Relaxed surfaces of MgCd2S3 (Cmc21)

Miller indices refer to the conventional cell with roughly a = 12.3 Å, b = 7.1 Å, c = 6.7 Å. A slab's termination, or an adsorbate's site, needn't be the most stable one. Unless it was free, the lattice is the bulk crystal's, which may come from another functional.

A (100) slab (8 Cd, 4 Mg and 12 S atoms), relaxed in r2SCAN+rVV10:
24
Lattice="6.6477 0 0 0 7.0953 0 0 0 24.5802" pbc="T T F"
S 4.095 2.207 7.089
S 0.771 4.888 7.089
Cd 6.412 2.731 7.657
Cd 3.089 4.364 7.657
Mg 3.386 1.132 9.129
Mg 0.062 5.963 9.129
S 0.929 1.151 9.24
S 4.253 5.944 9.24
S 4.173 2.319 11.15
S 0.849 4.776 11.15
Cd 0.073 2.357 11.318
Cd 3.397 4.739 11.318
Cd 3.397 1.191 13.263
Cd 0.073 5.904 13.263
S 0.849 1.228 13.431
S 4.173 5.867 13.431
S 4.253 2.396 15.34
S 0.929 4.699 15.34
Mg 0.062 2.415 15.451
Mg 3.386 4.68 15.451
Cd 3.089 0.817 16.923
Cd 6.412 6.279 16.923
S 0.771 1.341 17.492
S 4.095 5.755 17.492

A (110) slab (8 Cd, 4 Mg and 12 S atoms), relaxed in r2SCAN+rVV10 with the first 8 atoms held:
24
Lattice="6.6477 0 0 0 7.0937 0 0 0 24.6797" pbc="T T F"
S 0.784 4.099 11.234
Cd 3.327 4.127 11.267
Cd 0.003 6.509 11.313
S 4.108 6.536 11.345
Cd 0.003 2.929 13.342
S 4.108 2.886 13.334
S 0.881 0.55 13.404
Mg 3.322 0.581 13.351
S 0.836 3.994 7.147
S 4.056 6.569 7.055
Mg 3.103 4.466 7.588
Cd 6.39 6.124 7.632
S 0.802 0.639 9.248
Cd 3.363 0.608 9.181
Mg 0.037 2.955 9.174
S 4.22 3.017 9.165
S 4.21 6.571 15.332
S 0.795 4.186 15.391
Cd 3.36 4.171 15.435
Mg 0.022 6.505 15.428
Cd 3.045 0.979 16.989
Cd 6.361 2.604 17.019
S 0.723 0.43 17.507
S 4.046 3.128 17.618

A (010) slab (12 Cd, 6 Mg and 18 S atoms), relaxed in r2SCAN+rVV10:
36
Lattice="6.6477 0 0 0 12.2857 0 0 0 22.8115" pbc="T T F"
S 4.165 0 7.007
S 4.058 4.167 7.092
S 4.058 8.119 7.092
Mg 6.374 0 7.757
Cd 6.332 4.109 7.879
Cd 6.332 8.177 7.879
Cd 3.429 2.038 8.247
Cd 3.429 10.248 8.247
Mg 3.396 6.143 8.311
S 0.852 1.99 8.492
S 0.852 10.295 8.492
S 0.94 6.143 8.614
S 4.307 6.143 10.637
S 4.197 1.993 10.741
S 4.197 10.292 10.741
Mg 0.097 6.143 10.931
Cd 0.093 2.028 10.954
Cd 0.093 10.258 10.954
Mg 3.421 0 11.881
Cd 3.417 4.115 11.858
Cd 3.417 8.171 11.858
S 0.874 4.15 12.07
S 0.874 8.136 12.07
S 0.983 0 12.175
S 4.264 0 14.197
S 4.176 4.152 14.319
S 4.176 8.133 14.319
Mg 0.072 0 14.501
Cd 0.105 4.105 14.564
Cd 0.105 8.181 14.564
Cd 3.008 2.034 14.933
Cd 3.008 10.252 14.933
Mg 3.05 6.143 15.054
S 0.734 1.976 15.719
S 0.734 10.31 15.719
S 0.841 6.143 15.804

A (310) slab (12 Cd, 6 Mg and 18 S atoms), relaxed in r2SCAN+rVV10:
36
Lattice="6.6477 0 0 0 12.2885 0 0 0 22.7886" pbc="T T F"
S 0.729 11.268 6.978
S 0.734 3.132 7.079
S 0.849 7.095 7.109
Mg 3.077 7.157 7.78
Cd 2.988 11.267 7.824
Cd 3.005 3.112 7.872
Cd 0.108 9.188 8.237
Cd 0.092 1.031 8.27
Mg 0.082 5.131 8.27
S 4.262 5.185 8.484
S 4.177 9.172 8.479
S 4.178 1.032 8.593
S 0.889 5.104 10.632
S 0.967 0.954 10.73
S 0.871 9.276 10.732
Mg 3.41 1.006 10.931
Cd 3.429 5.126 10.929
Cd 3.414 9.244 10.939
Cd 0.091 3.041 11.85
Cd 0.105 7.159 11.859
Mg 0.086 11.278 11.858
S 4.195 3.009 12.057
S 4.291 11.331 12.058
S 4.213 7.181 12.156
S 0.854 11.253 14.196
S 0.853 3.112 14.309
S 0.938 7.099 14.304
Mg 3.406 7.154 14.519
Cd 3.416 11.254 14.519
Cd 3.432 3.096 14.552
Cd 6.329 9.173 14.917
Cd 6.312 1.017 14.965
Mg 6.401 5.128 15.009
S 4.173 5.19 15.68
S 4.057 9.153 15.709
S 4.053 1.017 15.811
